Relaxed point defects in Li2Mg2SiTeS4 (Imm2)

Each is one defect in a periodic cell, named by the atoms that it adds and removes. Nearby atoms may have rearranged, and its site needn't be the most stable one. Unless it was free, the lattice is the bulk crystal's, which may come from another functional.

Si in place of one Li atom (Li9Mg10S20Si6Te5, charge +2, atomic moments summing to 0.4 μB), loosely relaxed in r2SCAN:
50
Lattice="0 7.9256 -5.8889 9.6843 1.9814 -2.9445 0 -3.9628 -11.7778" pbc="T T T"
Si 7.8 3.975 -17.47
Mg 3.8 3.963 -17.24
S 7.909 2.215 -16.162
S 7.925 5.764 -16.202
Te 0.124 1.929 -16.088
S 3.979 1.955 -15.986
Li 2.331 2.021 -14.323
Mg 5.714 2.037 -14.344
Mg 5.638 5.959 -14.344
Te 9.59 0.177 -13.371
Te 9.569 7.843 -13.36
S 1.842 0.025 -13.099
S 1.873 4.032 -13.101
S 5.704 0.028 -13.037
S 5.708 4 -12.994
Si 0.095 0.17 -11.98
Si 0.11 3.928 -12.002
Si 0.005 -3.846 -11.846
Mg 3.852 0.063 -11.465
Li 7.468 0.086 -11.531
Mg 3.872 4.035 -11.391
Li 7.479 3.983 -11.438
Li 7.451 7.87 -11.447
Te 0.005 2.061 -10.357
S 3.926 -1.94 -10.121
S 3.942 2.021 -10.08
S 7.865 1.985 -10.094
S 7.869 5.922 -9.963
S 3.936 5.994 -9.956
Si 9.663 1.933 -8.992
Si 9.634 5.752 -8.836
Li 2.109 -1.861 -8.605
Li 2.217 2.019 -8.468
Mg 5.798 1.971 -8.521
Mg 5.836 5.815 -8.495
Li 2.066 5.862 -8.505
Te 9.669 3.791 -7.274
S 1.789 0.021 -7.115
S 5.682 0.003 -7.122
S 5.661 3.917 -7.081
S 1.737 3.946 -6.978
S 1.81 7.856 -7.042
S 6.026 7.931 -6.888
Li 7.46 3.881 -5.617
Mg 3.838 -0.01 -5.54
Mg 3.836 3.867 -5.493
S 7.925 1.941 -4.158
S 4.009 1.909 -4.076
Li 2.193 1.899 -2.592
Mg 5.919 2.066 -2.65

One interstitial Li atom (Li21Mg20S40Si10Te10, charge +1), relaxed in r2SCAN:
101
Lattice="9.6843 -1.9814 -8.8334 9.6843 -9.907 2.9445 -9.6843 -5.9442 -8.8334" pbc="T T T"
Mg 5.844 -13.892 -14.379
Li 2.244 -9.916 -14.389
Mg 5.832 -9.932 -14.385
Te 9.733 -15.863 -13.226
S 1.804 -11.893 -12.988
S 5.721 -11.92 -13.009
S -1.812 -7.939 -13.024
S 1.789 -7.926 -13.012
S 5.705 -7.943 -13.021
Si 0.006 -7.933 -11.908
Li 11.92 -15.847 -11.455
Li 7.625 -15.708 -11.463
Li 7.488 -11.856 -11.451
Li 7.468 -7.914 -11.454
Mg 3.875 -11.869 -11.442
Mg -3.851 -7.941 -11.382
Mg 3.875 -7.912 -11.44
Te -0.018 -9.905 -10.273
Te -0.018 -5.96 -10.276
S 3.979 -13.85 -10.065
S 11.484 -13.874 -10.051
S 3.973 -9.891 -10.072
S -3.975 -5.94 -10.078
S 3.99 -5.929 -10.056
S 7.903 -13.824 -10.028
S 7.893 -9.889 -10.044
S 11.472 -9.921 -10.048
S 7.902 -5.934 -10.04
Si 9.705 -5.96 -8.953
Si 9.702 -13.859 -8.936
Si 9.683 -9.908 -8.942
Li 2.223 -13.864 -8.492
Mg 5.827 -13.854 -8.495
Mg 13.562 -13.884 -8.526
Li -2.217 -9.926 -8.495
Li 2.203 -9.897 -8.52
Mg 5.819 -9.888 -8.502
Mg 13.545 -9.915 -8.521
Mg -5.807 -5.96 -8.491
Li -2.214 -5.958 -8.499
Li 2.192 -5.98 -8.535
Mg 5.842 -5.936 -8.501
Te 9.687 -11.886 -7.301
Te 9.693 -7.924 -7.308
Te 9.737 -3.97 -7.329
S 13.632 -11.902 -7.15
S 1.82 -15.869 -7.12
S -1.792 -11.911 -7.093
S 1.795 -11.877 -7.121
S 5.711 -11.872 -7.134
S 13.678 -7.965 -7.102
S -5.69 -7.948 -7.129
S -1.789 -7.942 -7.104
S 1.795 -7.932 -7.103
S 5.72 -7.902 -7.122
S -1.792 -3.974 -7.108
S 1.777 -3.99 -7.138
S 5.742 -3.905 -7.086
Si 0.014 -11.885 -6.008
Si 0.003 -7.937 -6.001
Si -0.006 -3.989 -6.006
Mg 15.527 -11.897 -5.7
Li 5.878 -1.992 -5.725
Mg 3.87 -11.896 -5.566
Li 7.468 -11.901 -5.566
Li 11.882 -11.896 -5.572
Mg 3.865 -7.952 -5.562
Li 7.485 -7.968 -5.565
Li 11.887 -7.915 -5.574
Mg 3.771 -4.06 -5.582
Li 7.621 -4.129 -5.576
Mg -3.863 -3.982 -5.563
Te 0.006 -9.915 -4.366
Te -0.002 -5.954 -4.365
Te 0.041 -2.002 -4.377
S 4.044 -1.993 -4.26
S 3.985 -13.879 -4.194
S 3.977 -9.923 -4.186
S 11.464 -9.906 -4.179
S 3.969 -5.975 -4.176
S 15.427 -9.983 -4.138
S 7.894 -9.932 -4.15
S 7.904 -6.009 -4.135
Si 9.681 -9.916 -3.05
Si 9.704 -5.967 -3.045
Li -2.172 -2.003 -2.653
Li 2.214 -9.913 -2.625
Mg 5.816 -9.925 -2.614
Mg 13.462 -9.828 -2.629
Li 2.199 -5.972 -2.618
Mg 5.82 -5.973 -2.611
Li 2.259 -2.006 -2.631
Te 9.71 -7.942 -1.409
S 5.733 -11.908 -1.244
S 5.716 -7.946 -1.237
S 1.815 -3.986 -1.22
S 5.702 -3.993 -1.235
Li 7.493 -7.923 0.303
Mg 3.872 -3.998 0.355
S 7.928 -9.918 1.692
Si 9.713 -9.92 2.814

Mg in place of one Li atom (Li19Mg21S40Si10Te10, charge +1), relaxed in r2SCAN:
100
Lattice="9.6843 -1.9814 -8.8334 9.6843 -9.907 2.9445 -9.6843 -5.9442 -8.8334" pbc="T T T"
Mg 5.817 -13.885 -14.403
Li 2.214 -9.915 -14.412
Mg 5.775 -9.927 -14.364
Te 9.696 -15.852 -13.213
S 1.797 -11.892 -12.998
S 5.713 -11.91 -13.017
S -1.785 -7.916 -12.991
S 1.801 -7.927 -12.999
S 5.72 -7.931 -13.027
Si 0.011 -7.966 -11.904
Li 7.49 -15.852 -11.477
Li 11.895 -15.848 -11.471
Li 7.476 -11.887 -11.455
Mg -3.862 -7.966 -11.484
Mg 3.864 -11.902 -11.45
Mg 3.881 -7.937 -11.449
Li 7.466 -7.926 -11.439
Te 0.013 -9.92 -10.257
Te 0.112 -5.946 -10.276
S 3.972 -13.885 -10.071
S 11.482 -13.866 -10.056
S 3.985 -9.918 -10.084
S 7.897 -9.911 -10.053
S 11.478 -9.906 -10.054
S -3.961 -5.947 -10.072
S 4.002 -5.946 -10.095
S 7.904 -5.943 -10.058
S 7.9 -13.88 -10.046
Si 9.695 -13.833 -8.957
Si 9.689 -9.891 -8.951
Si 9.693 -5.946 -8.951
Li 2.194 -13.861 -8.524
Mg 13.567 -13.861 -8.509
Mg 5.823 -13.832 -8.537
Li -2.204 -9.946 -8.53
Li 2.228 -9.912 -8.521
Mg 5.826 -9.904 -8.512
Mg 13.555 -9.906 -8.512
Mg -5.88 -5.948 -8.503
Mg -2.137 -5.949 -8.533
Li 2.298 -5.942 -8.485
Mg 5.84 -5.945 -8.513
Te 9.694 -11.875 -7.314
Te 9.689 -7.919 -7.31
Te 9.694 -3.959 -7.32
S -5.697 -7.926 -7.151
S 1.791 -15.853 -7.13
S -1.789 -11.891 -7.11
S 1.797 -11.883 -7.116
S 5.72 -11.89 -7.133
S 13.664 -11.887 -7.138
S -1.792 -7.942 -7.1
S 1.804 -7.922 -7.121
S 5.714 -7.925 -7.141
S 13.661 -7.927 -7.139
S -1.792 -3.955 -7.104
S 1.805 -3.964 -7.121
S 5.717 -3.965 -7.139
Si 0.006 -11.895 -6.015
Si 0.042 -7.916 -5.99
Si 0.041 -3.972 -5.992
Mg 3.865 -11.881 -5.574
Li 7.481 -11.851 -5.583
Li 11.909 -11.878 -5.576
Mg 15.509 -11.892 -5.57
Mg 3.889 -7.923 -5.559
Li 7.477 -7.919 -5.576
Li 11.9 -7.926 -5.573
Mg 3.89 -3.959 -5.56
Li 7.486 -3.962 -5.581
Mg -3.91 -3.956 -5.535
Te -0.005 -9.902 -4.391
Te 0.001 -5.943 -4.365
Te -0.015 -1.988 -4.389
S 3.984 -13.873 -4.208
S 3.971 -9.908 -4.197
S 7.894 -9.903 -4.17
S 11.48 -9.91 -4.169
S 15.404 -9.916 -4.191
S 3.975 -5.94 -4.192
S 7.895 -5.938 -4.169
S 3.968 -1.974 -4.185
Si 9.688 -9.902 -3.071
Si 9.686 -5.958 -3.069
Li 2.215 -9.895 -2.629
Mg 5.817 -9.895 -2.629
Mg 13.556 -9.909 -2.632
Li 2.229 -5.946 -2.613
Mg 5.824 -5.947 -2.627
Li -2.216 -1.983 -2.618
Li 2.193 -1.995 -2.635
Te 9.679 -7.93 -1.428
S 5.716 -11.876 -1.253
S 5.71 -7.921 -1.252
S 1.798 -3.964 -1.225
S 5.719 -3.963 -1.247
Li 7.469 -7.927 0.315
Mg 3.865 -3.975 0.316
S 7.899 -9.906 1.717
Si 9.686 -9.909 2.822

Si in place of one Mg atom (Li20Mg19S40Si11Te10, charge +2), relaxed in r2SCAN:
100
Lattice="9.6843 -1.9814 -8.8334 9.6843 -9.907 2.9445 -9.6843 -5.9442 -8.8334" pbc="T T T"
Mg 5.808 -13.856 -14.435
Li 2.22 -9.87 -14.331
Te 9.742 -15.812 -13.126
S 5.643 -11.842 -13.109
S 1.805 -11.885 -13
S -1.835 -7.898 -12.953
S 1.763 -7.915 -12.961
S 5.646 -7.923 -13.037
Si -0.035 -7.926 -11.854
Mg 3.857 -11.885 -11.459
Li 7.414 -11.887 -11.492
Mg -3.907 -8.006 -11.478
Li 11.914 -15.871 -11.383
Li 7.464 -15.844 -11.449
Mg 3.835 -7.929 -11.401
Li 7.433 -7.92 -11.447
Te 0.011 -9.911 -10.239
Te -0.061 -5.932 -10.238
S 4.003 -13.896 -10.104
S 3.993 -9.928 -10.067
S 7.898 -9.918 -10.067
S 11.493 -9.888 -10.061
S 3.949 -5.933 -10.068
S 7.865 -13.872 -10.031
S 11.464 -13.874 -10.042
S 7.863 -5.926 -10.041
S -4.172 -5.946 -9.926
Si 9.695 -9.907 -8.97
Si 9.657 -5.955 -8.954
Si 9.672 -13.856 -8.935
Si -9.571 -5.952 -8.773
Li 2.244 -13.863 -8.554
Mg 13.546 -13.863 -8.501
Mg 5.807 -13.796 -8.54
Li -2.179 -9.951 -8.503
Li 2.222 -9.895 -8.513
Mg 5.844 -9.903 -8.503
Mg 13.57 -9.871 -8.517
Mg 5.789 -5.951 -8.483
Si -5.779 -5.943 -8.515
Li 2.187 -5.948 -8.5
Li -2.183 -5.934 -8.441
Te 9.732 -11.877 -7.318
Te 9.677 -7.927 -7.331
S -5.702 -7.702 -7.31
S 13.756 -11.865 -7.161
S 13.636 -7.843 -7.161
Te 9.735 -4.01 -7.24
S -1.785 -11.922 -7.1
S 1.776 -11.914 -7.131
S 5.751 -11.901 -7.106
S -1.784 -7.935 -7.132
S 1.791 -7.932 -7.094
S 5.702 -7.941 -7.116
S 1.809 -3.959 -7.105
S -1.764 -3.943 -7.125
S 5.747 -3.949 -7.133
S 2.075 -15.847 -6.878
Si -0.002 -11.88 -5.996
Si 0.006 -7.927 -5.995
Si 0.031 -3.957 -5.995
Mg 3.837 -11.875 -5.67
Li 11.973 -11.896 -5.59
Mg 15.583 -11.888 -5.574
Li 7.544 -11.846 -5.572
Mg -3.763 -7.873 -5.57
Li 7.479 -7.908 -5.571
Li 11.88 -7.922 -5.579
Mg -3.747 -4.009 -5.565
Mg 3.89 -3.98 -5.57
Mg 3.866 -7.963 -5.538
Li 7.467 -3.949 -5.529
S 3.992 -14.094 -4.361
Te -0.016 -9.908 -4.359
Te -0.029 -5.941 -4.37
Te -0.017 -1.964 -4.371
S 3.951 -9.997 -4.19
S 7.901 -9.887 -4.169
S 11.485 -9.914 -4.189
S 15.434 -9.889 -4.227
S 3.98 -5.96 -4.183
S 7.904 -5.937 -4.152
S 3.968 -1.965 -4.202
Si 9.698 -9.9 -3.079
Si 9.697 -5.938 -3.058
Mg 13.568 -9.917 -2.682
Li -2.245 -1.987 -2.652
Li 2.206 -1.979 -2.663
Li 2.201 -9.9 -2.605
Mg 5.823 -9.912 -2.64
Mg 5.831 -5.965 -2.619
Li 2.195 -5.942 -2.648
Te 9.708 -7.931 -1.429
S 5.653 -11.935 -1.318
S 1.751 -3.929 -1.257
S 5.738 -7.942 -1.245
S 5.728 -3.966 -1.221
Mg 3.808 -3.975 0.208
Li 7.517 -7.948 0.312
S 8.145 -9.918 1.725

Mg in place of one Si atom (Li20Mg21S40Si9Te10, charge -2), relaxed in r2SCAN:
100
Lattice="9.6843 -1.9814 -8.8334 9.6843 -9.907 2.9445 -9.6843 -5.9442 -8.8334" pbc="T T T"
Li 2.199 -9.97 -14.461
Mg 5.83 -13.887 -14.404
Mg 5.831 -9.908 -14.406
Te 9.677 -15.707 -13.138
S 1.794 -11.921 -12.954
S 5.715 -11.889 -13.03
S -1.764 -7.939 -13.031
S 1.819 -7.945 -13.026
S 5.738 -7.935 -13.014
Si 0.024 -7.949 -11.93
Li 7.485 -15.831 -11.526
Li 11.869 -15.829 -11.525
Mg 3.877 -11.878 -11.452
Li 7.486 -11.913 -11.47
Mg -3.829 -7.914 -11.467
Mg 3.874 -7.915 -11.469
Li 7.496 -7.937 -11.439
Te 0.001 -9.905 -10.264
Te 0.052 -5.975 -10.282
S 4.012 -13.849 -10.091
S 3.958 -9.889 -10.077
S 7.865 -9.941 -10.05
S 11.439 -9.944 -10.054
S -3.821 -5.951 -10.076
S 4.005 -5.944 -10.083
S 7.881 -13.877 -10.029
S 11.481 -13.868 -10.028
S 7.92 -5.988 -10.049
Si 9.681 -13.891 -8.947
Si 9.655 -9.951 -8.935
Si 9.695 -5.958 -8.888
Mg -5.809 -5.961 -8.635
Li 2.27 -13.896 -8.474
Mg 5.824 -13.877 -8.489
Mg 13.537 -13.849 -8.489
Li -2.215 -9.889 -8.502
Li 2.193 -9.903 -8.498
Mg 5.804 -9.906 -8.506
Mg 13.502 -9.908 -8.495
Li -2.123 -5.929 -8.497
Li 2.243 -5.92 -8.515
Mg 5.871 -5.926 -8.52
S 2.061 -15.86 -7.271
Te 9.632 -11.925 -7.305
S 17.3 -11.886 -7.273
Te 9.682 -8.003 -7.318
S -5.664 -7.907 -7.153
Te 9.701 -4.116 -7.245
S 5.704 -3.945 -7.168
S 1.761 -11.854 -7.105
S 5.679 -11.881 -7.128
S 13.497 -11.877 -7.114
S -1.797 -11.842 -7.101
S -1.773 -7.896 -7.105
S 1.802 -7.893 -7.112
S 5.72 -7.918 -7.136
S 13.651 -7.913 -7.137
S 1.782 -3.951 -7.098
S -1.785 -3.949 -7.092
Si -0.017 -11.885 -5.951
Si 0.015 -7.894 -5.991
Si 0.001 -3.918 -5.973
Mg 15.491 -11.882 -5.681
Mg 3.811 -11.922 -5.571
Mg 3.872 -7.932 -5.571
Li 7.49 -7.936 -5.563
Li 11.881 -7.939 -5.567
Mg -3.886 -3.983 -5.577
Mg 3.892 -3.961 -5.591
Li 7.519 -4.013 -5.634
Li 7.433 -11.882 -5.547
Li 11.805 -11.861 -5.525
Te 0.001 -9.842 -4.375
Te 0.007 -5.913 -4.371
Te -0.002 -1.975 -4.317
S 3.998 -13.911 -4.225
S 3.961 -9.922 -4.206
S 15.345 -9.925 -4.216
S 3.959 -5.943 -4.207
S 4.021 -2.001 -4.212
S 7.875 -9.91 -4.12
S 11.446 -9.894 -4.111
S 7.88 -5.969 -4.128
Si 9.66 -9.901 -2.994
Si 9.677 -5.976 -3.028
Li 2.192 -9.926 -2.637
Mg 5.784 -9.91 -2.602
Mg 13.555 -9.904 -2.601
Li 2.208 -5.962 -2.61
Mg 5.797 -5.93 -2.626
Li -2.293 -1.96 -2.591
Li 2.296 -1.967 -2.588
Te 9.661 -7.922 -1.361
S 5.656 -11.912 -1.273
S 5.624 -7.907 -1.273
S 5.71 -3.952 -1.252
S 1.79 -4.015 -1.208
Mg 3.848 -3.944 0.318
Li 7.359 -7.945 0.353
Mg 9.68 -9.913 2.682

Li in place of one Mg atom (Li21Mg19S40Si10Te10, charge -1), relaxed in r2SCAN:
100
Lattice="9.6843 -1.9814 -8.8334 9.6843 -9.907 2.9445 -9.6843 -5.9442 -8.8334" pbc="T T T"
Li 2.229 -9.892 -14.454
Mg 5.814 -13.867 -14.403
Mg 5.775 -9.909 -14.41
Te 9.672 -15.862 -13.228
S 1.789 -11.875 -13.011
S 5.727 -11.895 -13.017
S -1.782 -7.933 -13.011
S 1.797 -7.923 -13.005
S 5.729 -7.929 -13.012
Si 0.005 -7.922 -11.904
Li 11.906 -15.861 -11.508
Li 7.474 -15.85 -11.467
Mg 3.871 -11.886 -11.466
Li 7.485 -11.887 -11.456
Mg 3.872 -7.922 -11.47
Li 7.489 -7.927 -11.462
Mg -3.869 -7.901 -11.444
Te -0.006 -9.903 -10.266
Te -0.024 -5.945 -10.256
S 3.97 -13.86 -10.089
S 7.899 -13.864 -10.059
S 11.48 -13.88 -10.057
S 3.967 -9.902 -10.091
S 11.473 -9.919 -10.055
S 7.896 -5.951 -10.058
S -3.99 -5.946 -10.106
S 3.966 -5.945 -10.084
S 7.894 -9.903 -10.05
Si 9.687 -13.88 -8.954
Si 9.691 -5.934 -8.952
Si 9.684 -9.914 -8.943
Li 2.237 -13.877 -8.477
Mg 5.807 -13.897 -8.493
Mg 13.552 -13.874 -8.519
Li -2.225 -9.891 -8.519
Li 2.207 -9.907 -8.518
Mg 5.807 -9.911 -8.517
Mg 13.554 -9.912 -8.517
Li -5.794 -5.946 -8.502
Li -2.302 -5.942 -8.517
Li 2.194 -5.944 -8.526
Mg 5.818 -5.942 -8.525
Te 9.672 -11.896 -7.316
Te 9.69 -7.922 -7.323
Te 9.679 -3.94 -7.337
S 1.724 -15.846 -7.166
S -1.797 -11.878 -7.117
S 1.791 -11.874 -7.108
S 5.702 -11.883 -7.146
S 13.631 -11.893 -7.141
S 17.512 -11.886 -7.116
S -5.703 -7.922 -7.137
S -1.791 -7.922 -7.103
S 1.792 -7.924 -7.11
S 5.717 -7.923 -7.147
S 13.664 -7.937 -7.148
S -1.798 -3.964 -7.103
S 1.785 -3.964 -7.112
S 5.701 -3.966 -7.147
Si -0.002 -11.893 -6.012
Si -0.003 -7.92 -6.003
Si -0.009 -3.958 -6.005
Li 7.455 -11.9 -5.57
Li 11.877 -11.885 -5.569
Mg 15.479 -11.886 -5.572
Mg 3.871 -7.932 -5.576
Li 7.479 -7.934 -5.575
Li 11.904 -7.915 -5.578
Mg -3.914 -3.966 -5.573
Mg 3.862 -3.963 -5.57
Li 7.48 -3.965 -5.589
Mg 3.879 -11.931 -5.537
Te 0.004 -9.907 -4.378
Te 0.011 -5.937 -4.369
Te 0.026 -1.981 -4.362
S 3.976 -13.877 -4.188
S 3.981 -9.906 -4.199
S 7.893 -9.913 -4.162
S 11.472 -9.899 -4.166
S 15.381 -9.906 -4.197
S 3.973 -5.951 -4.202
S 7.893 -5.95 -4.173
S 3.974 -1.986 -4.203
Si 9.685 -9.909 -3.053
Si 9.685 -5.944 -3.067
Li 2.212 -9.921 -2.637
Mg 5.814 -9.918 -2.621
Mg 13.548 -9.903 -2.613
Li 2.217 -5.948 -2.622
Mg 5.816 -5.942 -2.629
Li -2.196 -1.981 -2.627
Li 2.249 -1.964 -2.581
Te 9.697 -7.92 -1.426
S 5.71 -7.929 -1.258
S 5.703 -3.97 -1.26
S 5.724 -11.887 -1.235
S 1.798 -3.977 -1.217
Li 7.473 -7.92 0.312
Mg 3.886 -3.927 0.353
Si 9.66 -9.903 2.767
